Relaxed structures: Au(001) on Sr-ended SrZrO3(101) (orthorhombic perovskite structure)

The metal film is strained to fit the substrate, and the learned potential PET-MAD placed it. DFT then relaxed the substrate's upper half and the film's two nearest planes, with the rest of the film rigid.

The substrate's slab alone (24 O, 8 Sr and 8 Zr atoms), relaxed in r2SCAN+rVV10:
40
Lattice="0 -8.1875 0 8.2028 0 0 0 0 26.6274" pbc="T T F"
O 4.224 -6.146 5.5
O 2.16 -3.95 5.731
O 8.1 -2.052 5.691
O 2.164 -0.163 5.724
Zr 4.196 -8.124 5.964
Zr 4.192 -4.167 5.963
Zr 0.12 -4.082 5.985
Zr 0.126 -0.016 5.985
O 4.343 -2.051 6.148
O 0.217 -6.143 6.199
O 6.255 -8.082 6.282
O 6.255 -4.208 6.287
Sr 2.253 -2.051 7.576
Sr 6.393 -2.047 7.815
O 3.889 -7.863 7.914
O 3.889 -4.418 7.914
O 0.383 -3.769 7.916
O 0.383 -0.325 7.916
Sr 6.082 -6.141 8.014
Sr 2.035 -6.141 8.07
O 7.98 -6.143 9.688
O 3.739 -2.049 9.714
O 6.223 -3.739 9.772
O 6.223 -0.361 9.773
Zr 0.073 -4.072 10.035
Zr 4.168 -4.093 10.02
Zr 0.073 -0.026 10.036
Zr 4.169 -0.005 10.019
O 2.114 -7.814 10.243
O 4.58 -6.143 10.176
O 2.113 -4.48 10.238
O 0.331 -2.049 10.442
Sr 2.411 -2.046 11.815
Sr 6.22 -2.049 11.809
Sr 6.287 -6.143 11.914
O 8.066 -7.823 12.035
Sr 1.778 -6.143 11.974
O 8.066 -4.463 12.034
O 4.329 -3.733 12.009
O 4.332 -0.362 12.009

The substrate's slab alone (24 O, 8 Sr and 8 Zr atoms), relaxed in r2SCAN+rVV10:
40
Lattice="0 -8.1875 0 8.2028 0 0 0 0 26.6274" pbc="T T F"
O 4.224 -6.146 5.5
O 2.16 -3.95 5.731
O 8.1 -2.052 5.691
O 2.164 -0.163 5.724
Zr 4.196 -8.124 5.964
Zr 4.192 -4.167 5.963
Zr 0.12 -4.082 5.985
Zr 0.126 -0.016 5.985
O 4.343 -2.051 6.148
O 0.217 -6.143 6.199
O 6.255 -8.082 6.282
O 6.255 -4.208 6.287
Sr 2.253 -2.051 7.576
Sr 6.393 -2.047 7.815
O 3.889 -7.863 7.914
O 3.889 -4.418 7.914
O 0.383 -3.769 7.916
O 0.383 -0.325 7.916
Sr 6.082 -6.141 8.014
Sr 2.035 -6.141 8.07
O 7.948 -6.14 9.675
O 3.722 -2.046 9.722
O 6.225 -3.711 9.774
O 6.225 -0.382 9.774
Zr 4.165 -8.186 10.015
Zr 0.083 -4.069 10.03
Zr 4.166 -4.094 10.015
Zr 0.083 -0.024 10.031
O 2.116 -7.762 10.214
O 4.606 -6.14 10.169
O 2.116 -4.515 10.215
O 0.362 -2.046 10.442
Sr 2.435 -2.047 11.838
Sr 6.214 -2.046 11.777
Sr 6.317 -6.14 11.894
O 8.085 -7.814 12.032
Sr 1.788 -6.14 11.982
O 8.084 -4.464 12.033
O 4.311 -3.724 12.006
O 4.311 -0.369 12.006

The strained film alone (32 Au atoms), relaxed in r2SCAN+rVV10:
32
Lattice="0 -8.1875 0 8.2028 0 0 0 0 26.6274" pbc="T T F"
Au 1.41 -6.554 14.266
Au 5.512 -6.554 14.266
Au 3.461 -4.507 14.266
Au 7.562 -4.507 14.266
Au 1.41 -2.46 14.266
Au 5.512 -2.46 14.266
Au 3.461 -0.413 14.266
Au 7.562 -0.413 14.266
Au 3.463 -6.552 16.305
Au 7.564 -6.552 16.305
Au 1.412 -4.505 16.305
Au 5.513 -4.505 16.305
Au 3.463 -2.458 16.305
Au 7.564 -2.458 16.305
Au 1.412 -0.412 16.305
Au 5.513 -0.412 16.305
Au 1.417 -6.548 18.359
Au 5.518 -6.548 18.359
Au 3.467 -4.501 18.359
Au 7.569 -4.501 18.359
Au 1.417 -2.454 18.359
Au 5.518 -2.454 18.359
Au 3.467 -0.407 18.359
Au 7.569 -0.407 18.359
Au 3.467 -6.548 20.409
Au 7.569 -6.548 20.409
Au 1.417 -4.501 20.409
Au 5.518 -4.501 20.409
Au 3.467 -2.454 20.409
Au 7.569 -2.454 20.409
Au 1.417 -0.407 20.409
Au 5.518 -0.407 20.409
